Relaxed point defects in CaBi2Ta2O9 (Cmc21)

Each is one defect in a periodic cell, named by the atoms that it adds and removes. Nearby atoms may have rearranged, and its site needn't be the most stable one. Unless it was free, the lattice is the bulk crystal's, which may come from another functional.

Ta in place of one Ca atom (Bi16Ca7O72Ta17, charge +3), loosely relaxed in r2SCAN:
112
Lattice="0 0 -10.9812 0 -10.8693 -5.4906 -12.5506 2.7173 -5.4906" pbc="T T T"
O -11.21 -8.249 -20.757
Ta -10.453 -6.786 -19.4
Ca -12.547 -3.993 -19.197
O -10.421 -5.15 -18.429
O -11.024 -7.941 -17.968
O -10.995 -2.502 -17.926
O -6.305 -8.098 -17.782
O -12.547 -4.492 -16.842
O -8.659 -3.668 -16.771
Ta -10.486 -4.076 -16.665
Bi -5.015 -9.631 -16.291
Bi -7.553 -6.939 -16.286
O -2.035 -8.571 -15.755
O -10.357 -5.71 -15.633
O -10.422 -0.185 -15.566
O -10.97 -2.893 -15.198
O -10.98 -8.339 -15.137
O -6.306 -8.213 -15.024
O -6.298 -5.487 -15.006
O -6.264 -2.79 -15.032
O -0.001 -9.028 -14.331
O -12.549 -1.002 -14.064
O -3.892 -9.911 -14.022
O -3.874 -4.507 -13.993
O -8.668 -1.768 -13.963
Ta -2.098 -9.501 -13.909
O -8.723 -7.261 -13.869
Ta -10.517 -6.723 -13.913
Ta -2.053 -4.077 -13.933
Ta -10.492 -1.366 -13.875
Ca -12.549 -4.036 -13.77
Bi -4.995 -6.661 -13.532
Bi -7.5 -3.954 -13.545
Bi -4.966 -1.204 -13.511
Bi -7.549 1.458 -13.527
O -10.333 -5.064 -12.958
O -2.118 -7.866 -12.939
O -2.151 -2.382 -12.914
O -10.425 0.261 -12.85
O -1.554 -5.219 -12.435
O -11.022 -2.58 -12.4
O -6.271 -8.111 -12.279
O -6.258 -5.383 -12.283
O -6.256 -2.672 -12.254
O -6.278 0.05 -12.269
O -11.219 -7.684 -12.238
O -12.549 -4.972 -11.416
O -0.002 -1.794 -11.442
O -3.888 -6.401 -11.282
O -3.811 -0.86 -11.275
O -8.674 1.797 -11.262
Ta -2.06 -6.794 -11.174
Ta -10.412 -4.115 -11.194
Ta -2.017 -1.388 -11.203
O -8.618 -3.794 -11.108
Ta -10.494 1.357 -11.146
Ca 0 -9.544 -10.965
Ca 0.001 -4.124 -10.964
Ca -12.549 -1.352 -10.991
Bi -5.015 -9.658 -10.792
Bi -7.543 -6.936 -10.825
Bi -5.003 -4.224 -10.784
Bi -7.505 -1.488 -10.762
O -10.515 -5.853 -10.262
O -2.187 -8.429 -10.143
O -2.135 -2.901 -10.071
O -10.39 -0.269 -10.133
O -1.345 -0.098 -9.774
O -1.576 -5.609 -9.709
O -11.008 -2.958 -9.723
O -6.287 -8.22 -9.532
O -6.272 -5.504 -9.543
O -6.247 -2.779 -9.509
O -6.263 -0.074 -9.542
O 0.001 -9.042 -8.685
O -12.549 -0.974 -8.627
O -8.666 -7.215 -8.532
O -3.873 -4.505 -8.458
O -8.668 -1.782 -8.486
O -3.83 -9.974 -8.384
Ta -2.033 -9.44 -8.424
Ta -2.057 -4.085 -8.382
Ta -10.492 -1.359 -8.441
Ca -0.001 -1.388 -8.207
Bi -5.051 -6.681 -8.083
Bi -7.548 -3.937 -8.027
Bi -5.015 -1.244 -8.019
Bi -7.569 1.508 -8.041
O -2.215 -7.782 -7.468
O -2.129 -2.458 -7.356
O -10.404 0.338 -7.424
O -1.534 0.21 -6.987
O -1.519 -5.298 -6.908
O -6.279 -5.398 -6.779
O -6.267 -2.663 -6.772
O -6.281 0.053 -6.775
O -1.33 -10.401 -6.747
O 0 -1.721 -5.818
O -3.88 -0.92 -5.751
O -8.739 1.845 -5.773
Ta -2.134 -6.833 -5.705
Ta -2.06 -1.359 -5.655
Ta -10.535 1.329 -5.714
O -3.929 -6.509 -5.612
Ta -0.001 -9.553 -5.318
Bi -5.026 -4.218 -5.283
Bi -7.538 -1.501 -5.282
O -2.156 -2.987 -4.643
O -1.535 -5.678 -4.233
O -1.568 -0.187 -4.154
O -6.26 -0.068 -4.027
Ca 0 -1.366 -2.816

Ta in place of one Bi atom (Bi15Ca8O72Ta17, charge +2), loosely relaxed in r2SCAN:
112
Lattice="0 0 -10.9812 0 -10.8693 -5.4906 -12.5506 2.7173 -5.4906" pbc="T T T"
O -11.036 -8.313 -20.693
O -12.498 -6.365 -19.567
Ta -10.493 -6.737 -19.504
O -10.282 -5.14 -18.43
O -10.83 -7.914 -17.989
O -10.999 -2.509 -17.958
O -6.268 -8.108 -17.724
O -12.53 -4.497 -16.888
O -12.482 0.973 -16.851
Ta -10.513 -4.081 -16.694
O -8.659 -3.637 -16.75
Ca -12.52 -6.824 -16.523
Bi -4.967 -9.722 -16.16
Bi -7.57 -6.963 -16.139
O -10.377 -5.699 -15.669
O -2.136 -8.407 -15.643
O -10.245 -0.169 -15.63
O -10.993 -8.323 -15.236
O -10.99 -2.866 -15.243
O -6.318 -2.8 -14.962
O -6.261 -8.242 -14.912
O -6.302 -5.51 -14.914
O -12.53 -0.91 -14.165
O -3.875 -9.945 -13.995
O -8.677 -7.238 -14.045
O -8.681 -1.848 -13.956
Ta -2.05 -9.497 -13.933
Ta -10.502 -6.751 -13.941
O -3.909 -4.485 -13.92
Ta -2.074 -4.062 -13.918
Ta -10.514 -1.316 -13.95
Ca -0.002 -6.738 -13.761
Ca -12.539 1.409 -13.776
Bi -5.015 -1.311 -13.466
Bi -5.107 -6.684 -13.399
Bi -7.685 -3.912 -13.438
Bi -7.518 1.378 -13.341
O -2.163 -7.855 -12.925
O -10.369 -5.104 -12.949
O -2.143 -2.415 -12.903
O -10.341 0.297 -12.911
O -11.032 -7.924 -12.486
O -1.543 -5.235 -12.462
O -11.048 -2.476 -12.478
O -6.29 -2.762 -12.225
O -6.279 -0.003 -12.227
O -6.358 -8.134 -12.132
O -6.589 -5.666 -12.007
O -12.516 0.968 -11.413
O -8.707 -3.616 -11.256
O -8.695 -8.605 -11.192
Ta -2.067 -6.806 -11.205
O -3.906 -6.4 -11.245
Ta -10.552 -4.036 -11.216
Ta -2.044 -1.349 -11.197
O -3.879 -0.924 -11.222
Ta -10.474 1.357 -11.192
O -8.602 1.723 -11.23
Ca -0.008 -4.086 -11.037
Bi -5.11 -4.309 -10.685
Bi -7.602 -1.578 -10.678
Ta -7.29 -7.159 -10.59
O -2.159 -8.432 -10.176
O -10.548 -5.644 -10.214
O -2.14 -2.975 -10.176
O -10.372 -0.251 -10.144
O -1.554 -5.616 -9.736
O -11.035 -2.864 -9.735
O -1.529 -0.162 -9.726
O -6.244 -8.277 -9.533
O -6.379 -5.68 -9.507
O -6.301 -2.855 -9.461
O -6.294 -0.098 -9.468
O -8.63 -7.044 -9.061
O -3.859 -10.017 -8.556
O 0.001 -9.069 -8.648
O -12.526 -0.906 -8.585
Ta -2.039 -9.494 -8.457
O -3.912 -4.493 -8.547
Ta -2.066 -4.054 -8.47
O -8.676 -1.822 -8.524
Ta -10.509 -1.315 -8.428
Ca -0.01 -6.732 -8.307
Ca -12.54 1.423 -8.259
Bi -5.03 -1.287 -7.985
Bi -7.544 1.457 -7.995
Bi -7.628 -3.957 -7.911
Bi -4.942 -6.638 -7.838
O -2.223 -7.871 -7.43
O -2.16 -2.429 -7.428
O -10.265 0.316 -7.383
O -1.572 -5.209 -6.988
O -1.535 0.207 -6.971
O -6.285 -5.366 -6.709
O -6.293 -2.665 -6.729
O -6.272 0.034 -6.745
O -0.048 -7.169 -5.96
O -3.902 -6.371 -5.794
Ta -2.039 -6.791 -5.71
Ta -2.011 -1.376 -5.706
O -3.872 -0.956 -5.737
Ta -10.485 1.433 -5.697
Ca -0.017 -9.508 -5.525
Ca -0.014 -4.083 -5.501
Bi -5.039 -4.215 -5.185
Bi -7.573 -1.536 -5.232
Bi -4.883 1.037 -5.231
O -2.132 -2.988 -4.66
O -1.565 -5.604 -4.23
O -1.517 -0.191 -4.245
O -6.265 -0.097 -3.976
O -1.535 0.208 -1.484

Bi in place of one O atom (Bi17Ca8O71Ta16, charge +1), loosely relaxed in r2SCAN:
112
Lattice="0 0 -10.9812 0 -10.8693 -5.4906 -12.5506 2.7173 -5.4906" pbc="T T T"
O -11.106 -8.393 -20.681
Ta -10.957 -6.861 -19.51
O -10.372 -5.322 -18.391
O -11.159 -8.01 -17.966
O -10.963 -2.561 -17.96
O -6.171 -8.207 -17.637
O -12.524 -4.514 -16.886
O -8.634 -3.673 -16.786
Ta -10.457 -4.124 -16.691
Ca -12.516 -1.406 -16.473
Bi -4.977 -9.619 -16.259
Bi -7.497 -6.99 -16.123
O -2.279 -8.438 -15.642
O -10.362 -5.735 -15.632
O -10.38 -0.282 -15.636
O -11.018 -8.345 -15.196
O -10.945 -2.941 -15.207
O -6.177 -5.474 -15.024
O -6.252 -2.778 -15.016
O -6.168 -8.249 -14.912
O -0.161 -8.924 -14.17
O -12.533 -0.994 -14.087
O -8.627 -1.762 -13.979
O -3.978 -9.873 -13.86
Ta -2.169 -9.49 -13.904
O -8.651 -7.216 -13.916
Ta -10.493 -6.797 -13.916
O -3.872 -4.492 -13.882
Ta -2.05 -4.048 -13.901
Ta -10.463 -1.371 -13.922
Ca -0.025 -6.64 -13.727
Ca -12.528 -4.039 -13.728
Bi -7.48 -3.948 -13.575
Bi -4.885 -6.652 -13.525
Bi -4.918 -1.263 -13.469
Bi -7.539 1.303 -13.384
O -2.202 -7.846 -12.899
O -10.401 -5.159 -12.899
O -2.149 -2.415 -12.899
O -10.381 0.274 -12.898
O -11.024 -7.965 -12.442
O -1.524 -5.223 -12.418
O -10.957 -2.536 -12.435
O -6.19 -5.355 -12.349
O -6.252 -2.69 -12.289
O -6.202 -8.085 -12.235
O -6.215 -0.027 -12.201
O -0.012 -1.789 -11.364
O -3.883 -1.007 -11.284
Ta -2.03 -6.807 -11.177
O -3.851 -6.363 -11.249
Ta -10.47 -4.116 -11.179
Ta -2.037 -1.374 -11.167
Ta -10.523 1.328 -11.178
O -8.633 -3.774 -11.144
O -8.687 1.731 -11.145
Bi -7.507 -6.776 -11.015
Ca -12.545 -1.426 -10.985
Ca -0.015 -9.539 -10.933
Bi -4.884 -4.19 -10.84
Bi -7.479 -1.507 -10.763
Bi -5.004 -9.679 -10.722
O -2.157 -8.448 -10.155
O -10.58 -5.763 -10.204
O -10.439 -0.295 -10.159
O -2.122 -2.988 -10.121
O -1.519 -5.647 -9.69
O -6.151 -5.451 -9.67
O -10.981 -2.923 -9.698
O -1.595 -0.158 -9.69
O -6.105 -2.696 -9.563
O -6.28 -0.043 -9.501
O -6.614 -8.038 -9.347
O -0.003 -9.086 -8.573
O -3.901 -9.948 -8.466
O -3.852 -4.546 -8.537
O -8.628 -1.696 -8.514
Ta -10.474 -1.369 -8.458
Ta -2.073 -9.498 -8.437
Ta -2.036 -4.088 -8.423
Ca -0.086 -1.44 -8.248
Bi -8.271 -6.654 -8.09
Bi -4.925 -6.595 -8.029
Bi -7.403 -3.8 -8.044
Bi -4.947 -1.166 -8.025
Bi -7.497 1.473 -7.988
O -2.177 -7.873 -7.408
O -2.202 -2.439 -7.394
O -10.409 0.27 -7.413
O -1.542 0.217 -6.975
O -1.561 -5.221 -6.933
O -6.081 -5.234 -6.812
O -6.141 -2.556 -6.705
O -6.245 0.087 -6.737
O -0.051 -7.172 -5.883
O -0.041 -1.812 -5.861
O -3.885 -6.347 -5.804
O -8.688 1.809 -5.785
Ca -0.091 -9.489 -5.662
Ta -2.06 -6.81 -5.677
Ta -2.046 -1.361 -5.678
O -3.862 -0.783 -5.712
Ta -10.483 1.316 -5.736
Bi -4.908 -4.187 -5.286
Bi -7.519 -1.495 -5.256
O -2.214 -2.967 -4.631
O -1.597 -5.624 -4.196
O -1.531 -0.19 -4.205
O -6.278 -0.048 -3.981
O 0 -3.693 -3.123
Ca -0.01 -1.347 -2.759
O -1.574 0.187 -1.475

Bi in place of one O atom (Bi17Ca8O71Ta16, charge +3), loosely relaxed in r2SCAN:
112
Lattice="0 0 -10.9812 0 -10.8693 -5.4906 -12.5506 2.7173 -5.4906" pbc="T T T"
O -11.024 -8.35 -20.689
Ta -10.865 -6.793 -19.508
O -10.358 -5.263 -18.395
O -11.036 -7.954 -17.981
O -6.569 -7.919 -18.046
O -10.953 -2.545 -17.951
O -12.514 -4.511 -16.88
Ta -10.481 -4.109 -16.663
O -8.65 -3.613 -16.725
Ca -12.524 -1.412 -16.48
Bi -4.931 -9.702 -16.247
Bi -7.639 -6.95 -15.93
O -2.216 -8.455 -15.653
O -10.337 -5.724 -15.619
O -10.396 -0.289 -15.627
O -11.019 -8.336 -15.191
O -10.962 -2.935 -15.184
O -6.237 -8.266 -15.042
O -6.233 -5.468 -14.965
O -6.272 -2.771 -14.955
O -0.088 -8.961 -14.184
O -12.53 -6.372 -14.059
O -3.958 -9.912 -14.015
Ta -2.141 -9.502 -13.922
O -8.653 -7.213 -13.931
Ta -10.545 -6.789 -13.899
O -3.891 -4.493 -13.852
Ta -2.068 -4.049 -13.886
O -8.627 -1.724 -13.941
Ta -10.479 -1.363 -13.904
Ca -0.016 -6.635 -13.717
Ca -12.539 -4.038 -13.721
Bi -7.512 1.252 -13.646
Bi -4.902 -6.638 -13.514
Bi -7.513 -3.933 -13.496
Bi -4.91 -1.266 -13.482
O -2.181 -7.87 -12.907
O -10.384 -5.16 -12.869
O -2.176 -2.413 -12.877
O -10.412 0.278 -12.895
O -6.224 -8.14 -12.39
O -11.005 -7.958 -12.424
O -1.533 -5.235 -12.421
O -10.984 -2.532 -12.428
O -6.279 -5.434 -12.269
O -6.233 0.06 -12.288
O -6.213 -2.683 -12.235
O -0.017 -1.774 -11.335
Ta -2.045 -6.81 -11.173
O -3.885 -6.419 -11.247
Ta -10.445 -4.085 -11.174
O -8.633 -3.647 -11.207
Ta -2.042 -1.375 -11.157
O -3.883 -0.896 -11.2
Ta -10.488 1.348 -11.178
O -8.693 1.825 -11.17
Bi -7.585 -7.07 -11.085
Ca -0.013 -9.55 -10.941
Bi -4.986 -9.596 -10.787
Bi -7.497 -1.508 -10.78
Bi -5.082 -4.301 -10.706
O -10.415 -0.278 -10.157
O -2.126 -8.439 -10.146
O -10.357 -5.726 -10.132
O -2.168 -2.992 -10.131
O -6.464 -8.379 -9.709
O -1.524 -5.651 -9.701
O -10.967 -2.909 -9.689
O -1.539 -0.163 -9.692
O -6.472 -5.704 -9.479
O -6.215 -2.762 -9.507
O -6.215 -0.086 -9.533
O -3.856 -4.582 -8.563
O -0.001 -3.706 -8.611
O -3.913 -9.913 -8.462
O -8.621 -1.612 -8.458
Ta -10.505 -1.343 -8.451
Ta -2.097 -9.502 -8.435
Ta -2.02 -4.081 -8.434
Ca -0.039 -1.416 -8.252
Bi -7.493 1.333 -8.097
Bi -4.887 -1.201 -7.954
Bi -4.754 -6.568 -7.888
Bi -8.019 -6.496 -7.945
Bi -7.513 -3.596 -7.886
O -2.143 -7.867 -7.401
O -2.172 -2.454 -7.404
O -10.474 0.288 -7.421
O -1.541 0.223 -6.985
O -1.554 -5.239 -6.939
O -5.988 -5.14 -6.844
O -6.226 0.093 -6.779
O -6.168 -2.51 -6.626
O -0.022 -1.764 -5.874
O -8.676 1.691 -5.856
O -0.002 -7.203 -5.829
O -3.872 -6.393 -5.789
O -3.861 -0.908 -5.806
Ca -0.083 -9.53 -5.65
Ta -2.009 -6.815 -5.661
Ta -2.036 -1.375 -5.677
Ta -10.503 1.298 -5.727
Ca -0.002 -4.105 -5.493
Bi -4.937 -4.152 -5.224
Bi -7.544 -1.457 -5.187
O -2.182 -2.977 -4.62
O -1.601 -5.624 -4.186
O -1.561 -0.181 -4.21
O -6.186 -0.111 -4.009
O -0.009 -3.694 -3.109
Ca -0.025 -1.341 -2.767
O -1.571 0.184 -1.481

Bi in place of one O atom (Bi17Ca8O71Ta16, charge +5), loosely relaxed in r2SCAN:
112
Lattice="0 0 -10.9812 0 -10.8693 -5.4906 -12.5506 2.7173 -5.4906" pbc="T T T"
O -10.849 -8.288 -20.643
Ta -10.783 -6.673 -19.428
O -10.315 -5.155 -18.363
O -6.473 -8.151 -18.015
O -10.899 -7.899 -17.943
O -11.007 -2.509 -17.923
O -12.522 -4.474 -16.846
O -8.663 -3.567 -16.743
Ta -10.503 -4.072 -16.635
Bi -4.935 -9.712 -16.237
Bi -7.689 -7.038 -15.974
O -2.169 -8.435 -15.624
O -10.347 -5.683 -15.599
O -10.37 -0.25 -15.596
O -11.009 -8.316 -15.179
O -10.958 -2.885 -15.154
O -6.256 -8.276 -15.036
O -6.298 -5.518 -15.049
O -6.233 -2.759 -14.989
O -0.008 -8.98 -14.13
O -12.535 -6.346 -14.058
O -3.92 -4.476 -14.076
O -3.951 -9.912 -13.982
O -8.646 -7.217 -13.952
Ta -2.144 -9.498 -13.906
Ta -10.559 -6.766 -13.892
Ta -2.08 -4.026 -13.902
O -8.602 -1.649 -13.899
Ta -10.475 -1.346 -13.884
Ca -0.034 -6.614 -13.684
Ca -12.533 -4.017 -13.731
Ca -12.532 1.371 -13.743
Bi -4.916 -6.68 -13.565
Bi -7.516 -3.909 -13.541
Bi -4.876 -1.295 -13.464
Bi -7.613 1.011 -13.493
O -2.146 -7.86 -12.903
O -2.191 -2.415 -12.854
O -10.418 0.302 -12.869
O -10.363 -5.165 -12.838
O -6.241 -8.149 -12.397
O -11.005 -7.932 -12.415
O -6.257 -5.407 -12.392
O -1.587 -5.205 -12.431
O -10.97 -2.523 -12.41
O -6.202 -2.705 -12.244
O -6.215 -0.036 -12.226
Bi -7.702 -6.994 -11.376
O -3.9 -6.402 -11.3
O -12.533 -4.52 -11.317
O -0.005 -1.723 -11.285
Ta -2.065 -6.796 -11.169
Ta -10.418 -4.065 -11.155
O -8.61 -3.642 -11.243
O -3.881 -0.9 -11.202
Ta -2.042 -1.361 -11.135
Ta -10.493 1.352 -11.142
O -8.654 1.697 -11.095
Ca 0.001 -4.095 -10.975
Ca -12.541 -1.342 -10.995
Ca -0.008 -9.528 -10.942
Bi -7.481 -1.531 -10.795
Bi -5.024 -9.667 -10.725
Bi -5.084 -4.338 -10.74
O -2.166 -8.416 -10.132
O -10.222 -5.7 -10.078
O -2.178 -2.973 -10.098
O -10.452 -0.28 -10.132
O -6.448 -5.732 -9.759
O -1.554 -5.623 -9.695
O -10.964 -2.918 -9.671
O -1.529 -0.141 -9.676
O -6.99 -8.264 -9.62
O -6.27 -2.8 -9.484
O -6.191 -0.125 -9.51
O -0.003 -3.666 -8.574
O -3.908 -9.92 -8.464
O -3.845 -4.621 -8.455
Ta -2.082 -9.508 -8.431
Ta -1.999 -4.044 -8.406
O -8.645 -1.649 -8.383
Ta -10.552 -1.323 -8.421
Bi -7.544 -6.708 -8.209
Bi -7.518 1.285 -8.095
Bi -7.69 -3.597 -7.962
Bi -4.929 -1.243 -7.975
Bi -4.444 -6.637 -7.854
O -2.188 -7.828 -7.414
O -2.215 -2.424 -7.375
O -10.522 0.287 -7.402
O -6.197 -5.471 -7.029
O -1.509 0.24 -6.978
O -1.517 -5.235 -6.932
O -6.268 -2.612 -6.718
O -6.242 0.045 -6.743
O -8.685 1.691 -6.015
O -0.024 -1.71 -5.871
O -3.842 -6.378 -5.811
Ta -2.038 -1.33 -5.68
O -3.865 -0.741 -5.735
Ta -10.493 1.335 -5.693
Ca -0.046 -9.568 -5.585
Ta -1.923 -6.812 -5.636
Bi -5.011 -4.23 -5.226
Bi -7.561 -1.49 -5.231
O -2.197 -2.925 -4.628
O -1.579 -5.607 -4.192
O -1.539 -0.152 -4.195
O -6.253 -0.07 -3.942
O -0.043 -3.686 -3.123
Ca -0.022 -1.324 -2.745
O -1.571 0.206 -1.458

Bi in place of one O atom (Bi17Ca8O71Ta16, charge -1), loosely relaxed in r2SCAN:
112
Lattice="0 0 -10.9812 0 -10.8693 -5.4906 -12.5506 2.7173 -5.4906" pbc="T T T"
O -11.099 -8.34 -20.663
Ta -10.92 -6.784 -19.437
O -10.747 -5.127 -18.356
O -11.166 -7.97 -17.937
O -11.003 -2.476 -17.9
O -6.087 -8.259 -17.656
O -8.675 -3.718 -16.854
O -12.544 0.937 -16.842
Ta -10.503 -4.095 -16.689
Ca -12.541 -1.392 -16.429
Bi -4.947 -9.661 -16.294
Bi -7.475 -6.987 -16.191
O -2.316 -8.431 -15.63
O -10.392 -5.711 -15.632
O -10.388 -0.255 -15.613
O -11.012 -8.328 -15.191
O -10.962 -2.91 -15.177
O -6.138 -8.254 -14.968
O -6.177 -5.48 -15.027
O -6.284 -2.826 -15.03
O -0.189 -8.932 -14.227
O -12.531 -0.991 -14.071
O -8.65 -7.189 -13.955
O -8.636 -1.78 -13.963
O -3.957 -9.925 -13.869
Ta -2.154 -9.492 -13.893
Ta -10.478 -6.779 -13.914
O -3.87 -4.436 -13.901
Ta -2.042 -4.042 -13.895
Ta -10.461 -1.363 -13.906
Ca -0.056 -6.648 -13.679
Ca -12.545 -4.024 -13.724
Bi -4.885 -6.649 -13.56
Bi -7.492 -3.999 -13.573
Bi -4.918 -1.286 -13.517
Bi -7.449 1.354 -13.527
O -2.202 -7.858 -12.859
O -10.413 -5.14 -12.891
O -2.119 -2.397 -12.907
O -10.376 0.298 -12.898
O -11.006 -7.94 -12.43
O -6.16 -5.344 -12.375
O -1.552 -5.208 -12.397
O -10.969 -2.512 -12.409
O -6.112 -8.149 -12.329
O -6.278 -2.705 -12.309
O -6.176 -0.062 -12.219
O -3.886 -6.344 -11.253
O -3.87 -1.059 -11.256
O -0.062 -7.156 -11.24
Ta -10.485 -4.098 -11.157
Ta -2.029 -1.38 -11.155
Ta -10.503 1.342 -11.178
O -8.671 1.746 -11.185
Ta -2.066 -6.801 -11.136
O -8.651 -3.734 -11.148
Ca -12.547 -1.415 -10.967
Ca -0.027 -9.509 -10.911
Bi -7.464 -6.918 -10.934
Bi -4.904 -4.171 -10.882
Bi -4.934 -9.653 -10.829
Bi -7.489 -1.505 -10.806
O -10.553 -5.737 -10.178
O -2.217 -8.44 -10.118
O -2.097 -3.005 -10.13
O -10.418 -0.266 -10.135
O -6.146 -5.424 -9.691
O -10.991 -2.911 -9.668
O -1.597 -0.176 -9.672
O -6.182 -8.309 -9.625
O -1.602 -5.633 -9.638
O -6.146 -2.693 -9.59
O -6.291 -0.036 -9.511
O -0.015 -9.08 -8.572
O -12.542 -0.951 -8.605
O -3.896 -4.439 -8.468
O -8.647 -1.705 -8.492
O -3.883 -10.001 -8.427
Ta -2.079 -9.502 -8.41
Ta -2.071 -4.075 -8.4
Ta -10.482 -1.34 -8.422
Ca -0.049 -1.428 -8.242
Ca -12.543 1.388 -8.234
Bi -8.294 -6.752 -8.12
Bi -5.048 -6.611 -8.074
Bi -7.445 1.456 -8.06
Bi -7.471 -3.85 -8.045
Bi -4.959 -1.228 -8.044
O -2.191 -7.875 -7.382
O -2.139 -2.404 -7.422
O -10.394 0.309 -7.396
O -1.579 -5.209 -6.909
O -1.539 0.236 -6.941
O -6.145 -5.239 -6.761
O -6.264 0.052 -6.776
O -6.179 -2.579 -6.728
O -0.053 -7.166 -5.873
O -0.008 -1.816 -5.866
O -3.862 -0.999 -5.778
Ta -2.086 -6.803 -5.664
O -3.894 -6.323 -5.736
Ta -2.032 -1.376 -5.681
Ta -10.481 1.349 -5.694
O -8.667 1.796 -5.721
Ca -0.069 -9.484 -5.612
Bi -4.914 -4.178 -5.303
Bi -7.486 -1.479 -5.275
O -2.149 -2.997 -4.645
O -1.59 -5.63 -4.17
O -1.544 -0.189 -4.2
O -6.152 -0.154 -4.081
O -1.555 0.196 -1.444

Bi in place of one O atom (Bi17Ca8O71Ta16, charge +2, atomic moments summing to 0.8 μB), loosely relaxed in r2SCAN:
112
Lattice="0 0 -10.9812 0 -10.8693 -5.4906 -12.5506 2.7173 -5.4906" pbc="T T T"
O -11.074 -8.382 -20.684
Ta -10.955 -6.847 -19.523
Bi -8.271 -6.546 -18.743
O -10.425 -5.266 -18.426
O -11.15 -7.985 -17.976
O -6.529 -7.928 -17.967
O -10.959 -2.541 -17.95
O -12.522 -4.521 -16.88
O -8.646 -3.641 -16.775
Ta -10.469 -4.113 -16.677
Ca -12.518 -1.406 -16.477
Bi -4.94 -9.704 -16.229
Bi -7.616 -6.962 -15.881
O -2.254 -8.453 -15.661
O -10.327 -5.734 -15.627
O -10.392 -0.288 -15.637
O -11.032 -8.336 -15.192
O -10.95 -2.946 -15.193
O -6.199 -8.28 -14.964
O -6.195 -5.461 -14.979
O -6.258 -2.775 -14.994
O -0.149 -8.94 -14.194
O -12.541 -6.366 -14.065
O -12.534 -1 -14.101
O -3.975 -9.905 -14.014
O -8.623 -1.734 -13.969
Ta -2.157 -9.501 -13.922
O -8.669 -7.232 -13.871
Ta -10.542 -6.793 -13.899
O -3.876 -4.499 -13.859
Ta -2.054 -4.055 -13.89
Ta -10.468 -1.366 -13.909
Ca -0.012 -6.641 -13.724
Ca -12.532 -4.034 -13.708
Bi -7.489 1.275 -13.621
Bi -4.881 -6.633 -13.502
Bi -7.49 -3.93 -13.516
Bi -4.934 -1.256 -13.502
O -2.206 -7.872 -12.902
O -10.401 -5.158 -12.879
O -2.179 -2.418 -12.882
O -10.399 0.278 -12.899
O -11.029 -7.962 -12.427
O -1.521 -5.236 -12.418
O -10.96 -2.533 -12.427
O -6.218 -8.097 -12.306
O -6.233 -5.387 -12.291
O -6.236 -2.654 -12.275
O -6.239 0.064 -12.284
O -0.017 -1.783 -11.357
O -3.857 -6.391 -11.255
Ta -2.023 -6.813 -11.175
Ta -10.459 -4.108 -11.168
O -8.632 -3.701 -11.182
Ta -2.038 -1.377 -11.164
O -3.881 -0.903 -11.211
Ta -10.512 1.34 -11.18
O -8.711 1.816 -11.156
Ca -12.546 -1.41 -10.977
Ca -0.03 -9.554 -10.937
Bi -7.477 -6.917 -10.947
Bi -4.98 -9.608 -10.77
Bi -4.923 -4.246 -10.776
Bi -7.495 -1.51 -10.772
O -10.426 -5.767 -10.151
O -10.426 -0.283 -10.158
O -2.14 -8.444 -10.148
O -2.14 -2.987 -10.126
O -1.516 -5.654 -9.696
O -10.964 -2.917 -9.688
O -1.551 -0.164 -9.696
O -6.375 -8.295 -9.607
O -6.187 -5.563 -9.591
O -6.146 -2.736 -9.549
O -6.244 -0.081 -9.526
O -3.838 -4.553 -8.571
O -3.916 -9.91 -8.469
O -8.617 -1.659 -8.5
Ta -10.478 -1.358 -8.453
Ta -2.095 -9.498 -8.436
Ta -2.02 -4.09 -8.427
Ca -0.072 -1.443 -8.246
Bi -4.881 -6.579 -8.004
Bi -7.423 -3.731 -7.997
Bi -4.907 -1.198 -7.984
Bi -7.497 1.396 -8.007
O -2.142 -7.874 -7.396
O -2.177 -2.456 -7.401
O -10.421 0.288 -7.421
O -1.572 0.218 -6.983
O -6.009 -5.15 -6.861
O -1.552 -5.237 -6.934
O -6.225 0.094 -6.765
O -6.166 -2.534 -6.686
O -0.04 -1.794 -5.866
O -0.01 -7.187 -5.832
O -3.886 -6.365 -5.77
O -3.874 -0.911 -5.775
O -8.676 1.759 -5.785
Ca -0.105 -9.504 -5.665
Ta -2.056 -6.808 -5.669
Ta -2.05 -1.381 -5.674
Ta -10.489 1.301 -5.737
Bi -4.914 -4.181 -5.263
Bi -7.534 -1.497 -5.239
O -2.192 -2.986 -4.621
O -1.594 -5.627 -4.187
O -1.561 -0.187 -4.208
O -6.22 -0.091 -4.024
O 0 -3.689 -3.107
Ca -0.022 -1.347 -2.767
O -1.576 0.181 -1.487
